Relaxed surfaces of GaAg5Zr30In12 (I422)

Miller indices refer to the conventional cell with roughly a = 11.3 Å, c = 16.0 Å. A slab's termination, or an adsorbate's site, needn't be the most stable one. Unless it was free, the lattice is the bulk crystal's, which may come from another functional.

A (001) slab (10 Ag, 2 Ga, 24 In and 60 Zr atoms, net moment 7.2 μB), relaxed in PBEsol with the first 32 atoms held:
96
Lattice="11.2967 0 0 0 11.2967 0 0 0 29.676" pbc="T T F"
Ag 0 0 12.844
Zr 5.648 0 12.844
Zr 0 5.648 12.844
Ga 5.648 5.648 12.844
Zr 8.822 0.865 14.171
In 3.79 1.874 14.174
Zr 0.865 2.475 14.171
Zr 6.505 3.215 14.169
In 9.422 3.79 14.174
Zr 3.215 4.792 14.169
Zr 8.082 6.505 14.169
In 1.874 7.507 14.174
Zr 4.792 8.082 14.169
Zr 10.432 8.822 14.171
In 7.507 9.422 14.174
Zr 2.475 10.432 14.171
Ag 0 0 15.502
Zr 5.648 0 15.51
Zr 0 5.648 15.51
Ag 5.648 5.648 15.521
Zr 2.475 0.863 16.826
In 7.515 1.866 16.845
Zr 10.433 2.475 16.826
In 1.866 3.782 16.845
In 9.43 7.515 16.845
Zr 0.863 8.821 16.826
In 3.782 9.43 16.845
Zr 8.821 10.433 16.826
Zr 4.785 3.173 16.863
Zr 8.124 4.785 16.863
Zr 3.173 6.512 16.863
Zr 6.512 8.124 16.863
Ag 0 0 7.396
Ag 5.648 5.648 7.386
Zr 5.648 0 7.564
Zr 0 5.648 7.564
In 3.739 1.914 8.778
In 9.383 3.739 8.778
In 1.914 7.558 8.778
In 7.558 9.383 8.778
Zr 8.768 0.842 8.988
Zr 0.842 2.529 8.988
Zr 6.485 3.113 8.959
Zr 3.113 4.812 8.959
Zr 8.183 6.485 8.959
Zr 4.812 8.183 8.959
Zr 10.454 8.768 8.988
Zr 2.529 10.454 8.988
Ag 0 0 10.126
Zr 5.648 0 10.115
Zr 0 5.648 10.115
Ag 5.648 5.648 10.113
Zr 2.464 0.852 11.51
Zr 10.445 2.464 11.51
Zr 4.802 3.219 11.516
Zr 8.078 4.802 11.516
Zr 3.219 6.495 11.516
Zr 6.495 8.078 11.516
Zr 0.852 8.833 11.51
Zr 8.833 10.445 11.51
In 7.506 1.874 11.551
In 1.874 3.79 11.551
In 9.423 7.506 11.551
In 3.79 9.423 11.551
Ag 0 0 18.193
Zr 5.648 0 18.163
Zr 0 5.648 18.163
Ag 5.648 5.648 18.229
In 3.789 1.833 19.4
In 9.464 3.789 19.4
In 1.833 7.508 19.4
In 7.508 9.464 19.4
Zr 8.879 0.863 19.561
Zr 0.863 2.417 19.561
Zr 6.507 3.174 19.566
Zr 3.174 4.789 19.566
Zr 8.123 6.507 19.566
Zr 4.789 8.123 19.566
Zr 10.434 8.879 19.561
Zr 2.417 10.434 19.561
Ga 0 0 20.936
Zr 5.648 0 20.945
Zr 0 5.648 20.945
Ag 5.648 5.648 21.007
Zr 2.466 0.94 21.901
Zr 10.357 2.466 21.901
Zr 4.662 3.114 21.872
Zr 8.182 4.662 21.872
Zr 3.114 6.635 21.872
Zr 6.635 8.182 21.872
Zr 0.94 8.831 21.901
Zr 8.831 10.357 21.901
In 7.478 1.81 22.263
In 1.81 3.819 22.263
In 9.487 7.478 22.263
In 3.819 9.487 22.263

A (001) slab (10 Ag, 2 Ga, 24 In and 60 Zr atoms, net moment 3.3 μB), relaxed in PBEsol with the first 36 atoms held:
96
Lattice="11.2967 0 0 0 11.2967 0 0 0 31.0231" pbc="T T F"
Ga 0 0 12.844
Zr 5.648 0 12.844
Zr 0 5.648 12.844
Ag 5.648 5.648 12.844
Zr 2.433 0.856 14.169
In 7.523 1.859 14.174
Zr 10.44 2.433 14.169
Zr 4.784 3.173 14.171
In 1.859 3.774 14.174
Zr 8.123 4.784 14.171
Zr 3.173 6.513 14.171
In 9.438 7.523 14.174
Zr 6.513 8.123 14.171
Zr 0.856 8.863 14.169
In 3.774 9.438 14.174
Zr 8.863 10.44 14.169
Ag 0 0 15.521
Zr 5.648 0 15.51
Zr 0 5.648 15.51
Ag 5.648 5.648 15.502
In 3.782 1.866 16.845
Zr 6.512 3.173 16.826
In 9.43 3.782 16.845
Zr 3.173 4.785 16.826
Zr 8.124 6.512 16.826
In 1.866 7.515 16.845
Zr 4.785 8.124 16.826
In 7.515 9.43 16.845
Zr 8.821 0.863 16.863
Zr 0.863 2.475 16.863
Zr 10.433 8.821 16.863
Zr 2.475 10.433 16.863
Ag 0 0 18.187
Zr 5.648 0 18.179
Zr 0 5.648 18.179
Ag 5.648 5.648 18.168
Ag 0 0 7.394
Zr 5.648 0 7.566
Zr 0 5.648 7.566
In 7.56 1.893 8.777
In 1.893 3.737 8.777
In 9.403 7.56 8.777
In 3.737 9.403 8.777
Zr 2.539 0.844 8.966
Zr 10.453 2.539 8.966
Zr 0.844 8.758 8.966
Zr 8.758 10.453 8.966
Zr 4.765 3.055 9.064
Zr 8.242 4.765 9.064
Zr 3.055 6.531 9.064
Zr 6.531 8.242 9.064
Ag 5.648 5.648 10.008
Ag 0 0 10.115
Zr 5.648 0 10.122
Zr 0 5.648 10.122
Zr 8.872 0.853 11.525
Zr 0.853 2.425 11.525
Zr 6.501 3.206 11.487
Zr 3.206 4.796 11.487
Zr 8.091 6.501 11.487
Zr 4.796 8.091 11.487
Zr 10.443 8.872 11.525
Zr 2.425 10.443 11.525
In 3.772 1.846 11.58
In 9.45 3.772 11.58
In 1.846 7.525 11.58
In 7.525 9.45 11.58
In 7.478 1.866 19.429
In 1.866 3.819 19.429
In 9.43 7.478 19.429
In 3.819 9.43 19.429
Zr 4.778 3.207 19.54
Zr 8.09 4.778 19.54
Zr 3.207 6.519 19.54
Zr 6.519 8.09 19.54
Zr 2.475 0.854 19.567
Zr 10.443 2.475 19.567
Zr 0.854 8.821 19.567
Zr 8.821 10.443 19.567
Ga 5.648 5.648 20.752
Zr 5.648 0 20.95
Zr 0 5.648 20.95
Ag 0 0 20.985
Zr 8.761 0.972 21.882
Zr 0.972 2.536 21.882
Zr 6.544 3.278 21.942
Zr 3.278 4.753 21.942
Zr 8.019 6.544 21.942
Zr 4.753 8.019 21.942
Zr 10.325 8.761 21.882
Zr 2.536 10.325 21.882
In 3.836 1.853 22.26
In 9.443 3.836 22.26
In 1.853 7.461 22.26
In 7.461 9.443 22.26
Ag 5.648 5.648 23.61

A (110) slab (10 Ag, 2 Ga, 24 In and 60 Zr atoms, net moment 3.7 μB), relaxed in PBEsol with the first 36 atoms held:
96
Lattice="11.3067 0 0 -0.0199 11.3067 0 0 0 29.8609" pbc="T T F"
Zr 9.563 0.132 13.127
Zr 9.293 3.62 13.127
Zr 1.993 7.686 13.127
Zr 1.724 11.175 13.127
Zr 5.794 3.928 13.162
Zr 5.493 7.379 13.162
In 3.771 1.895 14.134
In -0.01 5.653 14.133
In 7.516 9.412 14.134
Zr 6.82 1.143 14.348
Zr 0.729 2.609 14.349
Zr 10.558 8.697 14.349
Zr 4.467 10.164 14.348
Zr 3.062 4.944 14.373
Zr 8.225 6.363 14.373
Ag 0 0 15.488
Ag 9.425 1.878 15.488
Ag 7.538 3.762 15.488
Ga 5.643 5.653 15.488
Ag 3.749 7.545 15.488
Ag 1.862 9.429 15.488
Zr 2.608 0.733 16.627
Zr 4.938 3.07 16.603
Zr 10.156 4.484 16.628
Zr 1.131 6.822 16.628
Zr 6.349 8.236 16.603
Zr 8.679 10.573 16.627
In 5.653 0 16.843
In 1.888 3.774 16.842
In 9.399 7.532 16.842
Zr 11.172 1.744 17.85
Zr 7.683 2.007 17.849
Zr 7.369 5.506 17.814
Zr 3.917 5.801 17.814
Zr 3.604 9.3 17.849
Zr 0.115 9.563 17.85
Ag 5.643 5.653 7.544
Ag 9.453 1.796 7.586
Ag 7.564 3.745 7.558
Ag 3.722 7.562 7.558
Ag 1.834 9.511 7.586
Ga 0 0 7.868
In 3.787 1.902 8.623
In -0.01 5.653 8.586
In 7.5 9.405 8.623
Zr 6.711 1.094 8.799
Zr 0.82 2.649 8.771
Zr 2.978 4.869 8.821
Zr 8.308 6.438 8.821
Zr 10.467 8.657 8.771
Zr 4.576 10.213 8.799
Zr 5.804 3.928 9.845
Zr 5.483 7.379 9.845
Zr 9.272 3.638 9.852
Zr 2.015 7.669 9.852
Zr 9.511 0.085 9.955
Zr 1.776 11.221 9.955
Zr 4.698 0.946 11.398
Zr 2.828 2.826 11.396
Zr 0.936 4.73 11.373
Zr 10.351 6.577 11.373
Zr 8.459 8.481 11.396
Zr 6.589 10.361 11.398
In 0.003 1.924 11.512
In 7.497 1.891 11.524
In 3.749 5.64 11.542
In 7.538 5.667 11.542
In 3.789 9.415 11.524
In 11.283 9.383 11.512
In 1.902 0.023 19.449
In 5.626 3.744 19.43
In 9.43 3.796 19.439
In 1.856 7.51 19.439
In 5.661 7.562 19.43
In 9.385 11.283 19.449
Zr 4.721 0.929 19.58
Zr 2.807 2.836 19.581
Zr 0.946 4.699 19.575
Zr 10.341 6.608 19.575
Zr 8.48 8.471 19.581
Zr 6.566 10.378 19.58
Zr 11.152 1.743 21.096
Zr 7.688 2.036 21.098
Zr 7.364 5.497 21.094
Zr 3.923 5.81 21.094
Zr 3.599 9.27 21.098
Zr 0.134 9.563 21.096
Zr 2.712 0.827 22.138
Zr 4.838 2.961 22.131
Zr 10.234 4.588 22.133
Zr 1.052 6.719 22.133
Zr 6.449 8.346 22.131
Zr 8.575 10.48 22.138
In 5.653 0 22.379
In 1.882 3.775 22.378
In 9.404 7.532 22.378

A (101) slab (10 Ag, 2 Ga, 24 In and 60 Zr atoms, net moment 3.8 μB), relaxed in PBEsol with the first 50 atoms held:
96
Lattice="11.2967 0 0 -5.6484 9.7947 0 0 0 33.4766" pbc="T T F"
In 7.523 2.159 12.146
In -1.866 5.45 12.115
Zr 6.512 5.084 12.601
Zr -3.215 8.218 12.832
Ga 0 0 12.897
Zr 5.648 0 12.897
Zr 2.433 1.577 12.962
Zr 0.863 4.711 13.193
In 1.874 7.636 13.648
In 3.782 4.345 13.68
Zr 4.792 7.308 14.121
Zr 8.863 0.589 14.361
Ag 0 2.187 14.441
Zr 5.648 2.178 14.435
Zr 8.821 3.782 14.51
Zr -0.865 6.88 14.724
In 3.774 0.015 15.183
In 7.507 6.532 15.213
Zr -4.792 9.475 15.65
Zr 2.475 2.786 15.92
Ag 0 4.366 15.979
Zr 5.648 4.359 15.974
Zr 2.475 5.952 16.04
Zr 0.865 9.049 16.255
In 7.515 2.192 16.729
In 3.79 8.705 16.747
Zr -0.863 1.856 17.237
Zr -2.475 4.954 17.452
Ag 0 6.537 17.512
Zr 5.648 6.537 17.512
Zr -2.475 8.121 17.571
Zr 4.785 1.424 17.786
In 1.866 1.088 18.294
In 3.79 4.37 18.276
Zr 0.865 4.026 18.768
Zr 2.475 7.123 18.984
Ag 0 8.709 19.045
Zr 5.648 8.716 19.049
Zr 8.124 0.494 19.103
Zr 6.505 3.6 19.374
In -1.874 3.265 19.841
In 7.507 6.543 19.81
Zr -0.865 6.195 20.299
Zr -2.475 9.293 20.514
Zr 0 1.102 20.589
Ag 5.648 1.093 20.582
Zr 3.215 2.691 20.662
Zr 4.792 5.767 20.903
In 3.782 8.73 21.344
In 1.874 5.439 21.375
In -3.968 9.097 7.601
Ag 5.722 3.145 8.177
Zr 0.431 2.773 8.299
Zr -1.082 8.522 8.316
Zr 3.313 1.678 8.37
Zr 3.035 4.691 8.499
In 1.762 7.593 8.866
Zr 4.64 7.941 8.874
In 9.376 1.12 8.967
Zr 6.452 0.651 9.557
Ag 5.768 5.435 9.614
Zr -0.125 5.302 9.716
Zr 8.169 3.811 9.784
Zr -3.119 7.067 9.856
Zr 0.802 0.318 10.182
In 1.864 3.275 10.694
In 3.727 0.074 10.756
Zr 4.838 3.022 10.984
Zr 3.167 6.035 11.123
Zr -0.025 7.6 11.266
Ag 5.682 7.547 11.398
Zr 3.207 9.211 11.394
Zr -0.847 2.529 11.616
Zr 0.847 8.312 21.927
Zr 8.086 1.719 22.096
Ga 5.651 3.326 22.051
Zr 0.016 3.303 22.219
Zr 8.09 4.839 22.343
Zr 6.446 7.887 22.511
In 1.917 1.028 22.724
In -1.893 7.629 22.801
Zr 4.832 0.838 23.289
Zr 3.231 3.771 23.585
Zr 3.132 7.081 23.707
Zr 0.088 5.598 23.751
Zr 10.514 0.467 23.947
Ag 5.546 5.45 23.853
In 1.945 9.772 24.51
Zr 6.644 2.929 24.596
In -1.775 3.325 24.625
Zr -3.05 6.2 24.992
Zr 1.074 2.423 25.144
Zr -3.333 9.235 25.119
Zr -0.411 8.137 25.161
Ag 5.576 7.734 25.315
In 3.962 1.787 25.894

A (112) slab (10 Ag, 2 Ga, 24 In and 60 Zr atoms), relaxed in PBEsol with the first 34 atoms held:
96
Lattice="11.3067 0 0 0 15.976 0 0 0 26.3067" pbc="T T F"
Zr 6.598 3.994 11.27
Zr 6.598 11.982 11.27
Zr 4.512 1.14 11.496
Zr 4.486 6.848 11.47
Zr 0.135 10.35 12.07
Zr 0.15 13.65 12.052
Ag 1.895 0 12.218
In 7.551 1.354 12.206
In 3.789 3.994 12.195
In 11.291 3.983 12.225
In 7.536 6.634 12.221
Ag 1.881 7.988 12.205
Zr 3.624 10.349 12.334
Zr 3.65 13.615 12.36
Zr 10.602 1.115 12.91
Zr 10.578 6.849 12.936
Zr 8.485 3.994 13.153
Zr 8.485 11.982 13.153
Zr 6.368 9.103 13.397
Zr 6.392 14.837 13.371
Zr 2.013 5.627 13.947
Zr 2.039 2.361 13.973
Ag 3.782 0 14.102
Ag 3.768 7.988 14.088
In 9.419 9.342 14.101
In 1.875 11.982 14.112
In 5.679 11.971 14.082
In 9.434 14.622 14.085
Zr 5.528 2.362 14.236
Zr 5.513 5.662 14.254
Zr 1.151 9.128 14.811
Zr 1.177 14.836 14.837
Zr 10.372 3.994 15.037
Zr 10.372 11.982 15.037
Zr 2.541 4.006 7.797
Zr 0.767 0.925 8.026
Zr 0.893 6.971 8.008
Ag 9.278 0.035 8.292
Ag 9.328 7.949 8.306
In 3.824 1.325 8.391
In 11.078 3.994 8.377
In 3.876 6.632 8.375
In 7.814 3.993 8.53
Zr 7.699 10.545 8.617
Zr 7.671 13.411 8.602
Zr 11.154 10.225 8.849
Zr 11.125 13.816 8.822
Zr 6.757 1.207 9.269
Zr 4.749 3.966 9.341
Zr 6.789 6.819 9.281
Zr 4.696 11.982 9.342
Zr 2.628 9.017 9.661
Zr 2.535 14.949 9.676
In 1.905 11.989 10.137
Zr 9.577 2.255 10.249
Zr 9.532 5.681 10.281
In 5.618 9.348 10.321
In 5.608 14.625 10.312
Ga 11.29 0.026 10.445
Zr 1.709 2.358 10.376
Zr 1.78 5.554 10.398
Ag 11.269 7.928 10.368
In 9.478 11.999 10.437
Zr 8.729 14.872 10.943
Zr 8.689 9.113 10.957
Zr 8.281 1.125 15.35
Zr 8.241 6.884 15.364
In 7.492 4.011 15.87
Ga 5.68 8.014 15.861
Zr 3.954 10.346 15.931
Zr 3.884 13.542 15.909
Ag 5.701 15.916 15.939
In 0.045 1.36 15.985
In 0.055 6.637 15.994
Zr 7.438 13.669 16.026
Zr 7.393 10.243 16.057
In 3.759 4.001 16.17
Zr 3.035 1.029 16.646
Zr 3.128 6.961 16.631
Zr 0.968 3.994 16.965
Zr 10.213 9.195 17.037
Zr 0.914 11.954 16.966
Zr 10.181 14.807 17.026
Zr 5.816 2.237 17.457
Zr 5.845 5.828 17.484
Zr 9.271 2.557 17.69
Zr 9.299 5.423 17.705
In 9.155 11.981 17.777
In 1.839 9.314 17.916
In 5.892 11.982 17.93
In 1.787 14.62 17.931
Ag 7.692 8.023 18.015
Ag 7.642 15.937 18.001
Zr 4.897 8.913 18.281
Zr 4.77 14.959 18.299
Zr 3.123 11.994 18.51
